Relaxed surfaces of InCs6Pb5Br18 (P1)

Miller indices refer to the conventional cell with roughly a = 11.6 Å, b = 14.2 Å, c = 16.5 Å, alpha = 71.2°, beta = 87.4°, gamma = 67.6°. A slab's termination, or an adsorbate's site, needn't be the most stable one. Unless it was free, the lattice is the bulk crystal's, which may come from another functional.

A (011) slab (36 Br, 12 Cs, 2 In and 10 Pb atoms), relaxed in r2SCAN+rVV10 with the first 30 atoms held:
60
Lattice="11.5214 0 0 4.241 17.3313 0 0 0 26.25" pbc="T T F"
Br 6.256 2.973 10.702
Br 12.823 16.643 10.742
Br 2.343 5.158 10.942
Br 5.149 14.467 10.923
Br 11.405 8.717 11.018
Br 7.624 10.783 11.037
Pb 15.725 17.293 11.233
Pb 5.645 0.021 11.288
Pb 10.964 5.773 11.311
Pb 5.269 5.774 11.388
Pb 4.732 11.507 11.399
Pb 10.478 11.554 11.436
Br 10.488 2.79 11.566
Br 8.085 6.513 11.817
Br 13.367 12.202 11.807
Br 9.554 14.388 11.826
Br 2.792 0.743 11.92
Br 4.286 8.58 11.907
Br 11.285 6.061 14.137
Br 15.345 16.967 14.129
Cs 12.415 14.81 14.174
Br 6.203 0.548 14.279
Cs 1.974 3.195 14.313
Cs 8.248 3.562 14.346
Cs 7.228 8.975 14.318
Br 5.091 11.888 14.317
Cs 6.939 15.036 14.26
Cs 13.241 9.245 14.377
Br 10.166 11.152 14.381
Br 5.069 5.298 14.493
Br 10.663 5.323 8.281
Br 11.647 0.597 8.364
Br 4.528 11.305 8.455
Br 10.706 11.686 8.474
Br 9.271 16.905 8.52
Br 5.424 6.27 8.569
Cs 3.13 2.603 8.67
Cs 8.479 8.253 8.679
Cs 7.731 13.697 8.68
Cs 13.574 13.953 8.658
In 9.213 2.603 8.796
Cs 2.503 8.289 8.755
Br 2.846 0.588 16.519
Br 13.352 12.283 16.478
Br 9.603 14.721 16.529
Br 10.805 2.673 16.63
Br 4.375 8.32 16.681
Pb 5.721 0.204 17.04
In 5.312 5.78 17.049
Pb 15.605 17.244 16.992
Pb 4.733 11.632 17.149
Pb 10.471 11.723 17.173
Br 7.677 6.754 17.288
Br 7.572 10.956 17.368
Br 5.264 14.368 17.432
Br 12.836 16.601 17.37
Br 6.37 3.312 17.472
Br 11.322 9.089 17.504
Cs 11.085 5.778 18.029
Br 3.126 5.06 18.136

A (101) slab (72 Br, 24 Cs, 4 In and 20 Pb atoms), relaxed in r2SCAN+rVV10 with the first 58 atoms held:
120
Lattice="14.0428 0 0 1.0496 19.4937 0 0 0 33.3915" pbc="T T F"
Br 12.814 11.539 12.502
Br 12.86 2.304 12.635
Br 3.129 5.172 12.624
Br 4.29 15.069 13.146
Cs 9.176 1.749 13.472
Cs 4.966 8.324 13.562
Cs 14.672 14.821 13.563
Br 12.617 7.585 13.897
Br 7.837 14.032 14.011
Pb 4.837 3.317 14.218
Pb 9.837 6.424 14.156
Pb 10.03 16.228 14.238
Br 12.164 18.248 14.189
Pb 13.861 0.064 14.286
Br 7.006 5.372 14.271
Pb 14.524 9.765 14.254
In 5.331 12.967 14.309
Br 2.542 1.333 14.365
Br 2.794 11.891 14.439
Cs 10.048 11.191 14.739
Cs 0.365 4.643 14.911
Cs 5.638 17.804 14.974
Br 6.309 10.898 15.608
Br 10.63 4.081 15.766
Br 2.187 7.967 15.842
Br 11.972 14.54 15.809
Br 6.484 1.502 15.921
Br 1.95 17.261 15.935
Br 9.821 7.764 16.678
Br 5.011 14.231 16.713
Br 3.662 4.306 16.811
Br 8.956 17.26 16.837
Br 13.163 10.55 16.866
Br 13.403 1.634 16.993
Cs 7.355 4.814 17.828
Cs 12.631 17.756 17.793
Br 9.442 12.595 17.942
Cs 3.134 11.09 17.958
Br 13.566 5.732 18.293
Pb 12.206 13.03 18.402
Pb 3.099 16.138 18.426
Pb 6.927 0.082 18.522
Br 9.645 1.265 18.544
Pb 11.723 3.411 18.533
Pb 2.527 6.525 18.467
Br 5.116 7.735 18.522
Br 1.077 14.053 18.473
Br 5.316 18.236 18.539
Cs 7.853 9.729 18.556
Cs 2.316 1.742 18.967
In 12.169 8.368 19.133
Cs 7.425 15.067 19.326
Br 1.432 17.938 19.958
Br 1.332 8.765 20.123
Br 5.977 2.412 20.164
Br 11.308 15.335 20.153
Br 9.916 5.259 20.423
Br 5.764 11.711 20.408
Br 8.937 7.816 8.519
Br 13.721 10.626 8.578
Br 13.582 0.878 8.735
Br 4.044 4.219 8.705
Br 9.257 16.859 8.734
Br 5.387 19.003 8.804
Cs 3.94 16.137 9.845
Pb 8.023 19.225 9.84
Pb 12.041 2.912 9.921
Br 14.095 5.064 9.936
Br 5.012 8.24 9.939
Pb 7.584 9.77 9.915
Br 9.62 11.901 9.881
Pb 12.468 12.742 9.901
Br 9.658 1.181 9.981
Pb 2.672 6.271 9.972
Br 0.836 14.498 9.97
Cs 12.705 17.706 10.093
Cs 7.052 5.218 10.325
Cs 2.68 11.427 10.326
Cs 11.991 8.088 10.44
Cs 2.319 1.811 10.728
In 8.21 14.765 10.763
Br 10.304 4.917 11.564
Br 5.943 2.043 11.765
Br 1.574 8.582 11.826
Br 11.065 14.965 11.764
Br 5.778 11.747 11.936
Br 1.775 18.044 11.984
Br 8.529 8.726 12.366
Br 8.118 17.794 12.371
Br 13.088 2.38 20.809
Br 12.267 11.345 20.837
Br 3.047 5.075 20.935
Br 4.171 15.239 21.004
Br 8.602 18.172 20.985
Br 8.56 8.726 21.951
Cs 14.686 15.002 22.049
Cs 4.768 8.388 22.155
Br 12.091 7.619 22.405
Br 2.413 11.724 22.435
Br 12.443 18.194 22.389
Cs 9.708 1.903 22.463
Br 2.652 1.552 22.616
Pb 14.4 9.722 22.649
Pb 5.024 3.218 22.733
In 9.583 6.484 22.665
Pb 10.381 16.222 22.72
Pb 14.018 0.002 22.876
Br 7.076 5.537 22.94
Pb 5.17 12.918 22.876
Br 7.714 14.572 22.893
Cs 5.521 17.943 22.937
Cs 14.189 4.707 23.296
Cs 9.727 11.67 23.504
Br 6.51 1.271 24.032
Br 1.828 7.848 24.084
Br 11.9 14.342 24.148
Br 6.317 10.83 24.337
Br 2.219 17.373 24.298
Br 10.472 5.076 24.549
Br 12.801 1.695 24.736

A (232) slab (108 Br, 36 Cs, 6 In and 30 Pb atoms), relaxed in r2SCAN+rVV10 with the first 63 atoms held:
180
Lattice="19.5219 0 0 -0.6822 29.254 0 0 0 28.6287" pbc="T T F"
Br 12.045 21.472 12.083
Br 5.793 11.81 12.268
Br 1.216 21.068 12.276
Br 14.303 26.166 12.388
Br 14.758 11.592 12.508
Br 2.31 29.145 12.456
Br 8.253 1.249 12.609
Br 15.163 3.415 12.648
Br 1.781 6.588 12.57
Br 1.842 13.229 12.604
Br 7.859 16.226 12.627
Br 15.521 19.139 12.55
Br 8.153 23.067 12.611
Br 9.046 10.038 12.796
Br 5.784 8.203 13.532
Br 11.758 17.453 13.476
Br 18.308 27.604 13.683
Cs 8.544 19.626 13.76
Cs 15.588 0.15 13.901
Cs 2.348 9.897 13.905
Br 2.592 17.406 13.9
Cs 18.41 4.913 14.036
Br 15.921 7.555 14.142
Cs 11.507 24.397 14.142
Pb 0.809 0.789 14.238
Pb 13.668 5.528 14.183
Pb 0.42 15.32 14.244
Pb 3.526 20.26 14.196
Br 9.034 27.045 14.187
Pb 10.532 0.693 14.344
Pb 4.037 5.626 14.278
Pb 16.863 10.403 14.346
Cs 5.012 14.701 14.312
Pb 10.05 15.258 14.272
Pb 6.759 25.088 14.328
Br 11.242 3.656 14.389
In 7.004 10.494 14.369
Pb 13.248 20.026 14.449
Cs 2.226 25.94 14.449
Br 17.787 13.265 14.534
Cs 15.155 15.735 14.527
Br 4.499 23.08 14.473
In 9.01 6.063 14.725
Cs 11.85 11.053 14.732
Cs 18.019 20.557 14.692
Cs 16.441 24.92 14.7
Cs 5.411 1.19 14.803
Br 2.352 3.419 15.079
Br 8.249 12.784 15.198
Br 14.585 22.273 15.597
Br 6.454 4.583 15.66
Br -0.133 23.687 15.653
Br 12.172 7.637 15.839
Br 5.657 19.234 15.94
Br 4.99 11.101 15.951
Br 18.515 17.269 16.004
Br 10.951 20.987 16.034
Br 18.096 1.645 16.091
Br 5.405 27.118 16.08
Br 19.032 9.45 16.168
Br 12.264 14.337 16.162
Br 8.202 9.046 16.361
Br 12.097 29.042 16.353
Br 1.695 22.385 8.435
Br 14.886 25.69 8.508
Br 2.305 6.03 8.617
Br 7.164 9.721 8.583
Br 15.817 11.474 8.674
Br 1.38 14.009 8.73
Br 8.6 15.716 8.661
Br 14.28 19.045 8.661
Br 0.934 28.772 8.674
Br 9.474 1.585 8.847
Br 14.476 4.796 8.88
Br 7.493 24.071 8.885
Br 5.585 0.27 9.366
Br 18.012 20.717 9.404
Br 12.063 10.474 9.747
Cs 9.802 7.949 9.758
Cs 14.668 22.385 9.892
Cs 11.695 17.012 9.999
Br 15.728 0.247 10.141
Cs 2.208 2.775 10.079
Pb 16.478 3.317 10.096
Cs 5.297 7.332 10.138
Cs 8.622 12.431 10.142
Pb 13.724 12.669 10.076
Pb 6.955 17.403 10.146
Pb 16.457 18.023 10.115
Pb 13.176 27.283 10.058
Pb 3.006 27.609 10.126
Pb 0.723 7.754 10.161
Pb 3.391 12.879 10.204
Br 8.976 19.503 10.187
Pb 9.533 22.671 10.161
Cs 17.731 27.074 10.22
Pb 7.346 2.709 10.314
Br 2.702 9.872 10.256
In 0.125 22.544 10.418
Cs 8.236 27.562 10.413
Cs 15.218 8.336 10.452
Br 17.906 5.781 10.59
Br 10.996 25.115 10.553
Cs 4.594 22.984 10.705
Cs 11.839 3.361 10.776
Cs 18.111 13.198 10.772
Br 15.121 15.548 10.786
Br 4.472 15.602 10.759
In 2.188 17.728 10.807
Br 1.345 24.907 11.092
Br 8.624 5.062 11.262
Br 17.568 23.564 11.643
Br 18.897 16.746 11.748
Br 5.232 19.604 11.831
Br 18.805 1.959 11.978
Br 4.933 3.864 12.014
Br 12.37 6.794 11.974
Br 18.544 9.782 12
Br 12.264 0.003 12.082
Br 11.399 13.82 12.069
Br 5.243 26.333 12.109
Br 1.907 14.131 16.437
Br 8.944 16.956 16.479
Br 1.719 28.801 16.504
Br 15.038 4.201 16.571
Br 2.862 7.118 16.579
Br 14.796 18.574 16.596
Br 1.895 20.692 16.614
Br 8.305 23.81 16.579
Br 15.088 11.154 16.682
Br 8.913 1.291 16.826
Br 15.341 26.923 17.272
Br 9.535 5.369 17.749
Br 18.648 5.466 17.723
Cs 2.361 17.451 17.719
Br 12.087 25.364 17.723
Cs 15.58 7.705 17.779
Br 5.476 15.617 17.945
Cs 8.813 27.161 17.91
Cs 18.464 12.601 18.096
Br 15.732 15.071 18.132
Cs 5.275 22.5 18.148
Br 2.548 25.007 18.084
Cs 12.159 2.963 18.208
Pb 7.113 3.525 18.297
Pb 10.778 7.937 18.28
Br 17.603 20.86 18.28
Pb 0.278 22.857 18.276
Br 5.13 1.44 18.427
Pb 17.223 3.059 18.426
Br 11.308 11.025 18.366
Cs 11.773 17.92 18.352
Pb 6.735 18.137 18.379
Pb 10.535 22.479 18.419
In 13.176 27.789 18.366
Cs 2.444 3.951 18.549
Pb 13.277 13.114 18.536
Pb 17.164 17.485 18.492
Pb 3.993 27.433 18.523
Cs 18.412 28.152 18.533
Pb 0.537 8.322 18.561
In 15.218 22.906 18.573
Cs 5.375 8.865 18.669
Cs 8.487 13.426 18.668
Br 2.096 10.613 18.84
Br 15.242 0.675 19.225
Br 8.646 20.552 19.223
Br 17.946 24.723 19.259
Br 12.759 6.544 19.646
Br 12.789 21.171 19.553
Br 5.528 5.373 19.667
Br -0.249 15.993 19.689
Br 4.609 19.294 19.806
Br 6.004 25.983 19.79
Br 17.886 9.434 19.92
Cs 3.302 13.66 19.924
Br 19.354 2.065 20.018
Br 11.607 14.782 20.052
Br 11.523 28.066 20.27
Br 6.061 11.785 20.42

A (11-1) slab (72 Br, 24 Cs, 4 In and 20 Pb atoms), relaxed in r2SCAN+rVV10 with the first 56 atoms held:
120
Lattice="14.4924 0 0 -0.6337 20.6174 0 0 0 31.8993" pbc="T T F"
Br 8.332 9.092 12.416
Br 13.732 2.434 12.656
Br 1.942 11.857 13.038
Br 7.131 5.4 13.112
Cs 8.797 12.655 13.081
Br 11.548 18.944 13.062
In 14.142 5.761 13.476
Pb 14.065 10.191 13.53
Pb 4.322 13.705 13.478
Cs 4.003 19.261 13.503
Pb 4.73 3.422 13.592
In 9.398 6.885 13.628
Pb 9.199 17.167 13.564
Cs 10.076 1.188 13.744
Cs -0.082 14.836 13.73
Pb -0.498 20.576 13.762
Br 6.679 15.513 13.938
Cs 4.933 8.146 13.991
Br 11.739 8.214 14.134
Br 2.682 1.484 14.341
Br 10.475 4.679 14.817
Br 1.406 8.25 14.936
Br 6.7 1.611 14.99
Br 5.543 11.611 14.954
Br 11.049 15.299 15.023
Br 0.643 18.029 15.175
Br 8.37 7.724 15.9
Br 4.144 4.939 16.045
Br 13.697 11.845 16.024
Br 3.057 14.803 15.999
Br 8.497 18.742 16
Br 13.17 0.869 16.161
Br 9.868 11.696 16.248
Br -0.091 4.886 16.438
Br 4.23 18.867 17.077
Pb 11.981 3.416 17.344
Cs 7.519 4.563 17.279
Cs 2.471 11.434 17.277
Cs 11.864 18.151 17.276
Pb 11.656 13.555 17.426
Pb 6.633 20.591 17.444
Pb 2.186 6.749 17.451
Cs 6.351 15.998 17.592
Pb 1.865 17.004 17.588
Cs 11.534 8.935 17.73
Cs 1.979 2.198 17.789
Cs 7.156 10.471 17.751
Br 4.439 8.452 17.886
Br 9.614 1.703 17.972
Br -0.457 15.367 18.197
Br 5.424 1.867 18.871
Br 9.652 15.36 18.894
Br 0.595 19.448 18.857
Br 10.902 5.645 19.004
Br 0.378 8.585 18.964
Br 5.296 12.957 19.103
Br 8.214 18.338 8.117
Br 13.393 11.715 8.208
Br 0.635 4.691 8.317
Br 3.22 14.92 8.279
Br 8.335 7.827 8.432
Br 4.42 4.795 8.64
Br 9.239 11.913 9.398
Cs 2.248 11.658 9.549
Br 4.17 18.955 9.547
Pb 6.844 20.336 9.524
Pb 2.455 6.502 9.613
Pb 11.76 13.549 9.561
Pb 1.897 17.044 9.553
Cs 11.458 18.54 9.648
Cs 7.66 4.475 9.706
Cs 12.315 3.688 9.793
Cs 11.469 9.175 9.894
Pb 7.082 9.873 9.863
Br 9.919 1.305 10.021
Cs 6.273 15.924 10.016
Cs 2.4 2.079 10.154
Br 13.794 15.619 10.169
Br 4.456 8.697 10.432
Br 0.387 19.552 11.021
Br 0.275 8.561 11.114
Br 5.606 12.525 11.053
Br 9.775 15.632 11.075
Br 5.741 1.816 11.273
Br 10.433 6.082 11.34
Br 12.274 12.227 12.034
Br 2.897 16.151 12.018
Br 7.356 19.086 12.01
Br 2.606 5.227 12.198
Br 13.259 2.344 19.682
Br 2.99 5.206 19.833
Br 12.276 11.925 19.808
Br 7.363 18.935 19.812
Br 3.223 15.824 20.032
Br 8.522 8.819 20.387
Br 2.097 12.095 20.799
Br 7.194 5.011 20.879
Br 11.455 18.663 20.862
Cs 3.943 19.183 21.109
In 8.388 12.754 21.155
Pb 9.222 16.744 21.336
Pb -0.501 20.278 21.333
Cs 9.937 1.191 21.435
Pb 4.995 3.103 21.401
Cs 5.02 8.191 21.387
Pb -0.09 9.95 21.427
Br 2.386 1.571 21.549
Cs 14.285 5.295 21.516
In 4.282 13.609 21.465
Pb 9.822 6.389 21.575
Cs -0.183 14.883 21.727
Br 6.626 15.255 21.682
Br 12.173 8.18 21.898
Br 5.705 11.672 22.565
Br 10.544 14.617 22.604
Br 6.536 1.177 22.677
Br 1.665 8.212 22.718
Br 0.788 18.265 22.677
Br 11.162 4.174 22.865
Br 3.182 14.597 23.527

A (01-1) slab (72 Br, 24 Cs, 4 In and 20 Pb atoms), relaxed in r2SCAN+rVV10 with the first 59 atoms held:
120
Lattice="11.5214 0 0 5.3545 24.0648 0 0 0 33.3314" pbc="T T F"
In 14.145 21.584 12.678
Br 10.828 9.819 12.795
Br 8.201 13.304 12.93
Br 2.42 7.195 12.99
Cs 8.523 21.878 12.964
Br 6.443 0.003 13.153
Br 5.646 9.955 13.283
Br 11.611 19.757 13.741
Pb 5.274 6.991 13.834
Pb 11.05 7.016 13.78
Br 4.321 18.874 13.77
Br 4.962 4.036 14.146
Br 8.163 6.786 14.552
Br 2.359 0.788 14.791
Br 11.409 4.274 14.845
Cs 7.329 16.304 14.818
Br 4.52 13.664 14.873
Cs 2.45 10.365 15.017
Pb 10.965 1.33 15.102
Cs 13.603 16.358 15.183
Br 15.521 22.536 15.286
Pb 5.336 1.325 15.429
Cs 8.553 10.474 15.515
Br 11.614 13.08 15.662
Br 8.137 2.102 15.941
Br 7.698 20.045 15.92
Br 11.466 8.185 16.54
Pb 4.797 19.833 16.605
Pb 10.623 19.759 16.624
Br 4.35 7.289 16.679
Br 10.877 22.664 16.726
Br 10.423 16.631 16.903
Br 8.237 13.605 17.169
Br 13.44 19.519 17.445
Cs 7.211 5.109 17.649
Br 5.118 17.158 17.559
Br 11.447 1.61 17.938
Cs 1.735 5.08 17.889
In 10.663 14.114 18.009
Br 4.289 2.581 18.096
Br 3.562 10.854 18.275
Cs 5.038 13.844 18.252
Cs 7.774 23.177 18.371
Cs 13.943 23.243 18.502
Br 7.619 8.88 18.611
Br 13.149 14.624 18.708
Br 10.773 11.655 19.211
Pb 4.682 8.519 19.43
Pb 10.521 8.558 19.358
Br 5.238 20.821 19.395
Br 9.64 19.924 19.474
Br 10.141 5.668 19.732
Br 7.645 2.253 20.145
Br 1.829 8.077 20.281
Br 9.693 15.135 20.345
Cs 12.582 17.677 20.432
Pb 10.495 2.805 20.707
Br 5.24 5.739 20.655
Cs 7.074 17.684 20.709
Br 15.629 23.239 8.067
Br 10.611 17.161 8.389
Pb 5.506 5.156 8.626
Br 2.892 5.786 8.817
Br 11.099 3.006 9.053
Br 5.78 11.828 9.377
Cs 13.39 15.184 9.398
In 11.46 0.598 9.747
Br 10.645 12.534 9.668
Cs 12.387 23.729 9.665
Cs 8.158 15.082 9.76
Br 10.138 21.155 9.82
Br 2.39 0.396 10.244
Br 5.43 2.918 10.162
Cs 3.249 9.22 10.166
Br 13.916 18.923 10.174
Cs 8.397 9.655 10.4
Br 6.166 6.803 10.807
Pb 10.941 18.647 10.828
Pb 5.216 18.76 11.045
Br 10.425 6.223 11.098
Br 5.47 21.564 11.235
Br 4.914 15.644 11.308
Br 13.944 12.271 11.713
Cs 2.04 3.734 11.809
Br 8.069 18.211 11.852
Br 10.079 0.745 11.955
Pb 5.272 12.846 12.179
Br 11.393 15.771 12.297
Cs 8.181 3.757 12.49
Pb 11.091 12.91 12.481
Pb 4.791 2.819 20.99
Br 9.933 23.892 21.141
In 8.299 11.536 21.239
Br 1.862 3.339 21.356
Br 13.083 21.357 21.459
Br 5.123 14.216 21.605
Cs 13.528 11.803 21.666
Br 16.232 24.061 21.717
Pb 15.961 21.051 22.115
Br 9.692 8.842 22.19
Br 5.369 9.725 22.306
Pb 10.164 21.067 22.375
Br 4.035 18.132 22.472
Br 12.999 15.121 22.988
Br 7.229 21.028 22.967
Cs 7.565 6.068 23.069
Cs 12.32 6.285 23.051
Br 10.333 18.234 23.133
Pb 10.137 15.22 23.271
Cs 7.581 0.514 23.39
Br 10.12 12.335 23.378
Br 9.969 3.511 23.472
Cs 2.435 0.552 23.866
Br 5.247 3.188 23.917
Pb 4.483 15.539 23.897
Br 7.266 16.073 24.161
Br 13.564 9.263 24.546
Br 10.527 22.454 24.862
Pb 4.607 9.993 24.98
Br 3.938 12.626 25.018

A (110) slab (72 Br, 24 Cs, 4 In and 20 Pb atoms), relaxed in r2SCAN+rVV10 with the first 67 atoms held:
120
Lattice="14.4924 0 0 4.3886 15.8521 0 0 0 35.971" pbc="T T F"
Cs 9.442 15.046 12.529
Br 5.296 4.705 12.834
Cs 6.351 8.096 13.016
Br 8.497 11.269 12.982
Br 12.097 3.388 13.129
Br 14.035 7.25 13.232
Br 16.54 15.01 13.194
Pb 14.2 1.212 13.497
Pb 16.358 8.974 13.508
Br 9.652 6.9 13.835
Cs 11.864 10.126 13.802
Br 6.066 14.8 13.822
Br 4.23 10.847 13.982
Br 2.108 3.171 14.053
In 9.12 3.305 14.548
Br 12.536 13.578 14.475
Pb 6.633 12.166 15.15
Br 5.453 1.703 15.181
In 4.376 4.208 15.234
Br 3.31 6.727 15.266
Br 15.088 10.476 15.817
Cs 14.403 5.128 16.171
Br 6.717 5.116 16.329
Br 13.614 1.324 16.379
Br 7.25 9.515 16.474
Br 8.98 13.411 16.462
Cs 15.837 13.933 16.546
Br 9.379 1.085 16.695
Pb 9.043 7.134 16.777
Pb 11.347 15.211 16.759
Br 10.876 4.752 17.045
Br 11.412 8.827 17.17
Cs 2.497 0.39 17.267
Br 4.791 13.111 17.325
Br 3.348 3.82 17.625
Cs 3.775 9.5 17.6
Br 12.592 13.142 18.346
Pb 11.656 2.207 18.494
Pb 13.792 10.218 18.463
Br 15.013 7.668 18.716
Cs 9.388 11.078 19.24
Br 5.88 0.482 19.301
Br 13.91 3.475 19.711
Cs 6.512 3.972 19.813
Br 8.675 7.345 19.762
Br 16.149 11.564 19.753
Br 4.846 7.105 19.884
Br 16.793 15.52 19.887
Pb 4.176 13.188 20.243
Cs 2.133 5.299 20.588
Br 6.027 10.844 20.593
Br 9.848 3.059 20.715
Cs 11.941 6.37 20.65
Br 6.525 14.982 20.682
Br 12.527 9.931 21.197
Cs 13.473 15.04 21.221
Pb 6.634 8.143 21.825
Pb 4.583 0.205 22.094
Br 10.113 13.145 22.07
Br 3.687 2.905 22.352
Cs 14.524 1.284 22.685
Br 14.766 6.796 22.99
Br 17.968 13.359 23.139
Cs 15.821 10.186 23.172
Br 7.129 1.248 23.35
Br 7.075 5.478 23.285
Br 9.013 9.34 23.388
Br 2.648 9.156 7.102
Br 3.793 5.081 8.188
Pb 4.613 7.81 8.408
Pb 2.151 0.411 8.742
Cs 14.267 8.809 9.227
Br 15.362 14.331 9.286
Br 13.191 5.277 9.352
Br 7.265 13.791 9.709
Cs 6.441 3.233 9.798
Cs 11.18 2.014 9.862
Br 6.367 9.964 9.879
Br 9.248 5.026 10.249
Pb 9.074 11.115 10.213
Br 14.371 0.551 10.26
Br 10.815 8.82 10.451
Br 11.49 12.793 10.532
Br 3.462 1.746 10.696
Br 3.175 8.082 10.868
Cs 3.806 12.694 10.899
Cs 1.723 4.883 11.105
Pb 11.494 6.021 11.621
Br 8.323 0.868 11.726
Pb 13.937 14.075 11.775
Br 15.081 11.018 11.893
Pb 9.208 3.271 23.79
Pb 11.304 11.175 23.803
Br 11.065 0.952 23.995
Br 4.636 9.004 24.007
Br 11.778 5.089 24.221
Cs 6.822 12.149 24.175
Br 13.73 12.994 24.27
In 4.096 5.348 24.702
Br 7.513 15.653 24.705
Br 15.25 3.608 25.34
In 13.834 6.451 25.438
Br 12.576 8.819 25.445
Pb 16.259 14.199 25.561
Cs 9.108 7.101 26.199
Br 10.258 12.332 26.223
Br 4.744 2.886 26.385
Br 16.083 7.328 26.443
Br 16.907 11.508 26.527
Br 18.669 15.648 26.49
Cs 11.458 15.792 26.516
Br 8.665 3.356 26.573
Pb 2.26 1.645 26.689
Pb 4.493 9.005 26.867
Br 5.629 6.432 27.046
Br 6.981 10.152 27.139
Cs 12.002 2.421 27.171
Br 12.814 5.833 27.742
Cs 13.551 11.466 27.664
Br 14.656 14.931 27.891

A (100) slab (36 Br, 12 Cs, 2 In and 10 Pb atoms), relaxed in r2SCAN+rVV10 with the first 25 atoms held:
60
Lattice="14.0428 0 0 5.3192 15.5646 0 0 0 26.9997" pbc="T T F"
Cs 11.581 5.173 11.475
Br 10.923 1.395 11.576
Br 4.266 5.983 11.836
Br 13.002 10.288 11.938
Br 7.063 13.993 11.88
Br 3.961 1.632 12.502
Cs 14.318 13.571 12.514
Pb 2.05 4.166 12.891
Pb 4.75 12.112 12.89
Cs 9.236 10.528 13.099
Br 14.425 6.51 13.187
Br 10.579 13.802 13.402
Br 16.887 10.093 13.784
Br 7.399 7.377 14.041
Br 14.07 2.446 14.072
Cs 6.375 3.762 14.23
Br 8.392 0.935 14.426
Pb 11.157 1.552 14.572
Pb 14.106 9.264 14.638
Br 17.433 14.2 14.645
Br 10.258 4.439 14.776
Br 6.456 11.478 15.203
Br 11.275 8.447 15.31
Cs 7.404 15.25 15.264
Br 3.086 4.983 15.621
Br 11.317 3.284 8.281
Br 3.251 0.091 8.923
Br 13.37 7.53 9.025
Cs 4.632 3.207 9.44
Pb 9.224 1.958 9.452
Pb 11.779 9.756 9.458
Cs 13.848 0.534 9.775
Br 9.94 12.296 9.958
Br 15.146 3.883 10.224
Br 6.737 0.082 10.341
Br 9.737 8.115 10.497
Br 17.175 12.709 10.54
Cs 16.288 8.814 10.602
Br 7.993 4.161 10.75
Br 5.929 9.842 11.109
In 9.652 14.69 11.129
Pb 6.888 7.209 11.323
Br 13.586 11.866 15.748
Cs 4.624 8.351 16.343
Cs 13.358 5.043 16.517
Pb 9.319 6.735 16.675
Br 4.773 1.67 16.877
Br 14.954 8.237 17.159
Cs 12.785 14.893 17.307
Br 11.246 1.484 17.416
Br 9.644 13.038 17.476
Br 6.472 5.242 17.642
In 16.938 13.753 17.708
Br 8.077 9.045 17.923
Pb 4.066 4.008 18.037
Pb 6.894 11.913 18.035
Br 5.653 14.565 18.198
Cs 11.687 10.101 18.349
Br 4.143 11.027 18.511
Br 11.064 6.485 18.812

A (10-2) slab (72 Br, 24 Cs, 4 In and 20 Pb atoms), relaxed in r2SCAN+rVV10 with the first 41 atoms held:
120
Lattice="14.0428 0 0 -0.1846 25.5703 0 0 0 29.2779" pbc="T T F"
Pb 4.088 17.096 12.424
Pb 11.197 21.333 12.42
Pb 11.251 4.23 12.475
In 4.282 8.595 12.517
Pb 11.157 12.688 12.467
Pb 4.333 25.49 12.562
Br 8.392 12.227 12.901
Br 8.247 4.053 13.266
Br 1.686 0.03 13.614
Br 1.744 8.721 13.593
Br 4.597 6.182 13.747
Br 1.341 16.994 13.734
Br 4.715 14.69 13.793
Br 8.535 21.345 13.759
Br 11.668 23.953 13.809
Br 11.765 6.783 13.939
Br 11.498 15.331 13.992
Br 4.652 22.763 14.062
Cs 2.036 3.585 14.183
Cs 8.858 17.779 14.18
Cs 1.808 20.597 14.237
Cs 9.088 0.668 14.345
Cs 8.999 9.019 14.294
Cs 2.085 12.239 14.405
Br 5.26 9.887 14.59
Br 12.385 2.567 14.688
Br 5.17 18.737 14.726
Br 12.176 19.64 14.73
Br 5.311 1.521 14.91
Br 12.114 11.144 14.942
Pb 6.404 4.286 15.588
Pb 13.474 8.53 15.719
Pb 13.376 25.541 15.668
Cs 6.804 12.832 15.769
Pb 13.25 17.037 15.753
Pb 6.319 21.225 15.857
Br 0.658 5.913 16.593
Br 7.682 6.731 16.718
Br 0.282 14.395 16.738
Br 0.485 22.949 16.666
Br 7.356 23.955 16.677
Br 8.197 19.891 8.213
Br 0.968 9.978 8.366
Br 7.378 11.017 8.503
Br 0.187 18.879 8.529
Br 7.578 2.518 8.909
Cs 2.694 4.365 9.059
Pb 9.03 17.505 9.231
Pb 1.633 21.091 9.218
Pb 9 0.128 9.435
Pb 8.664 8.783 9.405
Pb 2.152 12.182 9.455
Br 10.386 23.072 10.145
Br 10.084 5.951 10.35
Br 3.341 7.526 10.348
Br 10.243 14.565 10.297
Br 3.108 15.304 10.274
Br 3.15 23.921 10.254
Cs 6.519 13.816 10.5
In 6.801 4.732 10.744
Cs 13.522 16.179 10.803
Cs 13.564 25.121 10.814
Cs 13.546 7.862 10.88
Br 10.683 9.984 10.923
Br 3.341 19.745 10.937
Cs 6.435 21.494 10.884
Br 10.778 1.492 11.082
Br 6.901 17.44 11.125
Br 10.76 18.581 11.124
Br 13.938 4.212 11.202
Br 0.149 12.521 11.345
Br 4.342 2.616 11.419
Br 4.028 11.118 11.37
Br -0.008 21.675 11.416
Br 7.169 24.946 11.545
Br 6.881 8.29 11.587
Cs 11.074 4.841 17.2
Br 7.345 15.916 17.162
Cs 3.68 16.496 17.172
Cs 10.826 21.981 17.192
Br 8.182 2.845 17.339
Cs 3.831 7.891 17.267
Cs 3.78 24.824 17.318
Br 11.215 0.075 17.441
Br 4.206 4.271 17.502
Br 11.222 8.409 17.479
Br 8.189 19.569 17.536
Br 1.132 1.433 17.634
Br 3.844 12.763 17.569
Br 10.86 17.028 17.567
Br 0.801 18.608 17.681
Br 0.897 9.92 17.835
In 10.536 13.558 17.879
Br 4.261 21.18 17.903
Br 8.255 11.52 18.753
Pb 8.409 0.062 18.869
Pb 1.443 4.273 18.9
Pb 8.407 8.44 19.034
Pb 1.194 12.923 18.985
In 8.504 17.322 19.13
Pb 1.28 21.494 19.062
Br 5.94 0.57 20.121
Br 12.944 4.039 20.148
Br 12.492 13.16 20.073
Cs 6.468 4.456 20.224
Br 5.915 8.053 20.2
Cs 5.905 13.907 20.237
Br 6.102 17.565 20.234
Br 12.782 21.592 20.196
Br 2.241 15.212 20.347
Cs 12.99 25.259 20.342
Br 2.35 6.466 20.429
Cs 13.088 7.726 20.392
Br 9.286 15.119 20.373
Cs 12.902 16.842 20.42
Br 9.354 23.549 20.419
Br 2.183 23.785 20.415
Br 9.632 6.289 20.478
Cs 6.779 21.122 20.527
Br 9.751 18.889 20.797
